Relaxed point defects in AlIn3S6 (I41/amd)

Each is one defect in a periodic cell, named by the atoms that it adds and removes. Nearby atoms may have rearranged, and its site needn't be the most stable one. Unless it was free, the lattice is the bulk crystal's, which may come from another functional.

Mg in place of one In atom (Al8In23MgS48, charge -1), relaxed in r2SCAN:
80
Lattice="-7.5098 -7.5098 0 7.5098 -7.5098 0 -3.7549 -3.7549 16.0185" pbc="T T T"
S -5.559 -9.395 0.061
S -1.952 -9.391 0.059
S 1.943 -9.388 0.069
S 5.561 -9.388 0.067
Al -3.754 -9.391 1.439
Al 3.753 -9.386 1.439
S 0.002 -14.957 2.478
S -0.001 -11.328 2.483
S -0.003 -7.448 2.482
S 0 -3.814 2.486
In -1.782 -13.144 2.582
In 1.783 -13.142 2.583
In -1.783 -5.629 2.587
In 1.78 -5.631 2.584
S -3.753 -11.313 2.741
S -3.752 -7.463 2.737
S 3.752 -7.462 2.737
S -3.759 -3.798 2.744
S -1.919 -13.142 5.254
S -5.587 -5.628 5.254
S -1.926 -5.627 5.255
S 1.926 -5.627 5.256
In -3.739 -11.163 5.438
In 3.741 -11.158 5.439
In -3.751 -7.6 5.432
In 3.746 -7.6 5.432
S -5.562 -9.386 5.514
S -1.934 -9.374 5.548
S 5.564 -9.381 5.507
S 1.93 -9.375 5.551
Al 0.001 -13.137 6.573
Al -0.001 -5.652 6.571
S 0.004 -14.96 7.928
S 0.003 -11.336 7.926
S 0.002 -3.81 7.91
In -5.615 -9.397 8.014
S 0.006 -7.406 7.967
In -1.881 -1.88 8.006
S -3.737 -14.937 8.079
S -3.75 -11.33 8.076
In -1.852 -9.336 8.053
In 1.866 -9.345 8.059
S -3.772 -7.426 8.08
S -3.753 -3.819 8.077
Al -3.768 -13.127 9.472
Al -3.742 -5.617 9.473
S -9.314 -9.397 10.494
S -5.707 -9.398 10.501
S -1.809 -9.367 10.508
S 1.81 -9.369 10.512
In -7.514 -11.212 10.575
In -0.001 -11.099 10.6
In -7.511 -7.606 10.593
Mg 0.001 -7.616 10.591
S -5.685 -13.167 10.736
S 1.822 -13.141 10.748
S -1.824 -5.655 10.737
S -1.825 -13.139 10.75
S -0.003 -7.476 13.239
S 0.001 -14.975 13.28
S -7.511 -11.32 13.27
S 0.002 -11.315 13.285
In -5.544 -13.177 13.372
In -1.974 -13.139 13.406
In -1.965 -5.67 13.378
In -5.532 -5.628 13.403
S -3.74 -14.971 13.519
S -3.768 -11.339 13.517
S -3.769 -7.465 13.522
S -3.74 -3.829 13.516
Al -7.511 -9.399 14.556
Al -0.001 -9.362 14.55
S -9.317 -9.387 15.942
S -5.706 -9.388 15.942
S -1.81 -9.388 15.938
S 1.81 -9.391 15.938
In -3.765 -15.016 16.007
In -3.768 -11.27 16.004
In -3.752 -7.508 16.01
In -3.744 -3.762 16.001

Mg in place of one In atom (Al8In23MgS48, charge +1), loosely relaxed in r2SCAN:
80
Lattice="-7.5098 -7.5098 0 7.5098 -7.5098 0 -3.7549 -3.7549 16.0185" pbc="T T T"
In -0.028 -11.284 0.012
In -7.499 -7.501 0.012
In -0.01 -7.496 0.018
In 0.02 -3.773 0.007
S -5.564 -9.39 0.088
S -1.938 -9.386 0.09
S 1.931 -9.39 0.115
S 5.568 -9.389 0.106
Al -3.752 -9.39 1.453
Al 3.752 -9.388 1.462
S -0.005 -14.959 2.504
S -0.013 -11.35 2.506
S 0.004 -7.421 2.512
S 0.011 -3.809 2.5
In -1.793 -13.158 2.577
In 1.779 -13.151 2.592
In -1.781 -5.61 2.596
In 1.792 -5.616 2.576
S -3.747 -11.315 2.747
S -3.748 -7.459 2.741
S 3.747 -7.456 2.744
S -3.765 -3.801 2.759
S -1.933 -13.165 5.277
S -5.579 -5.654 5.279
S -1.94 -5.605 5.28
S 1.943 -5.607 5.275
In -3.714 -11.165 5.414
In 3.715 -11.162 5.419
S 1.889 -9.38 5.45
In -3.727 -7.607 5.385
In 3.723 -7.603 5.396
S -5.531 -9.387 5.527
S -1.891 -9.379 5.451
S 5.53 -9.384 5.526
Al -0.002 -13.216 6.531
Al 0.004 -5.583 6.525
S -0.001 -11.386 7.894
In -1.778 -9.301 7.914
In 1.782 -9.304 7.915
S 0.003 -7.338 7.949
S 0.002 -3.798 7.939
S 0.002 -14.961 7.986
In -5.626 -9.388 8.009
In -1.876 -1.878 8.006
S -3.824 -14.988 8.112
S -3.645 -11.253 8.127
S 3.65 -11.253 8.129
S -3.683 -7.479 8.107
Al -3.787 -13.118 9.412
Al -3.722 -5.61 9.411
In -0.004 -11.74 10.427
S -1.08 -9.36 10.438
S 1.083 -9.359 10.438
S -9.352 -9.425 10.506
S -5.667 -9.425 10.508
Mg 0 -7.089 10.514
In -7.509 -11.174 10.625
In -7.511 -7.733 10.692
S -1.918 -13.272 10.779
S -5.617 -13.074 10.762
S -5.595 -5.759 10.775
S -1.892 -5.565 10.76
S 0.001 -11.36 13.201
S 0 -7.432 13.206
S -0.002 -14.969 13.302
S -7.509 -11.317 13.286
S -3.742 -14.961 13.54
In -5.539 -13.162 13.465
In -1.972 -13.128 13.527
S -3.761 -11.329 13.544
S -3.769 -7.451 13.539
In -1.966 -5.658 13.467
In -5.536 -5.616 13.516
S -3.745 -3.824 13.542
Al 0 -9.362 14.504
Al -7.511 -9.403 14.589
S -1.792 -9.393 15.918
S 1.794 -9.4 15.918
S -9.318 -9.384 15.96
S -5.703 -9.384 15.96

Mg in place of one In atom (Al8In23MgS48, atomic moments summing to 0.6 μB), relaxed in r2SCAN:
80
Lattice="-7.5098 -7.5098 0 7.5098 -7.5098 0 -3.7549 -3.7549 16.0185" pbc="T T T"
In -0.017 -11.274 -0.001
In -0.012 -7.506 0.004
In 0.014 -3.767 -0.001
S -5.561 -9.394 0.066
S -1.944 -9.389 0.07
S 1.936 -9.389 0.086
S 5.569 -9.391 0.083
Al -3.754 -9.39 1.442
Al 3.753 -9.388 1.445
S 0 -14.958 2.491
S -0.009 -11.343 2.494
S 0 -7.433 2.499
S 0.007 -3.808 2.493
In -1.79 -13.155 2.574
In 1.783 -13.146 2.589
In -1.781 -5.616 2.591
In 1.785 -5.622 2.583
S -3.751 -11.311 2.743
S -3.748 -7.461 2.736
S 3.748 -7.462 2.739
S -3.76 -3.799 2.749
S -1.925 -13.151 5.261
S -5.585 -5.643 5.265
S -1.931 -5.614 5.266
S 1.933 -5.614 5.263
In -3.724 -11.164 5.424
In 3.727 -11.164 5.429
In -3.737 -7.6 5.408
In 3.736 -7.597 5.413
S -5.544 -9.384 5.515
S -1.913 -9.374 5.498
S 1.917 -9.375 5.498
S 5.542 -9.383 5.52
Al 0.003 -5.622 6.549
Al -0.002 -13.168 6.552
S 0.001 -14.961 7.946
S -0.001 -11.352 7.909
S 0.002 -3.804 7.92
In -5.628 -9.39 8.007
In -1.825 -9.323 7.985
In 1.823 -9.319 7.984
S 0 -7.377 7.962
In -1.88 -1.881 8.011
S -3.772 -14.959 8.095
S -3.707 -11.296 8.099
S 3.708 -11.293 8.101
S -3.737 -7.447 8.091
Al -3.776 -13.123 9.446
Al -3.733 -5.613 9.445
In -0.002 -11.386 10.532
S -9.331 -9.407 10.506
S -5.681 -9.407 10.503
S -1.548 -9.364 10.474
S 1.548 -9.365 10.473
In -7.505 -11.192 10.593
In -7.507 -7.66 10.629
Mg 0 -7.375 10.563
S -5.663 -13.131 10.743
S -1.846 -5.624 10.742
S -1.852 -13.191 10.756
S -5.659 -5.68 10.755
S 0 -7.455 13.23
S -0.001 -14.979 13.282
S -7.508 -11.314 13.27
S -0.003 -11.33 13.261
In -5.548 -13.167 13.416
In -1.961 -5.664 13.409
S -3.743 -14.959 13.528
In -1.968 -13.136 13.46
S -3.763 -11.343 13.531
S -3.77 -7.45 13.528
In -5.546 -5.627 13.458
S -3.746 -3.838 13.527
Al 0 -9.36 14.533
Al -7.51 -9.402 14.57
S -9.317 -9.387 15.95
S -1.802 -9.393 15.933
S 1.806 -9.396 15.928
In -11.246 -11.267 16.016
S -5.705 -9.386 15.951
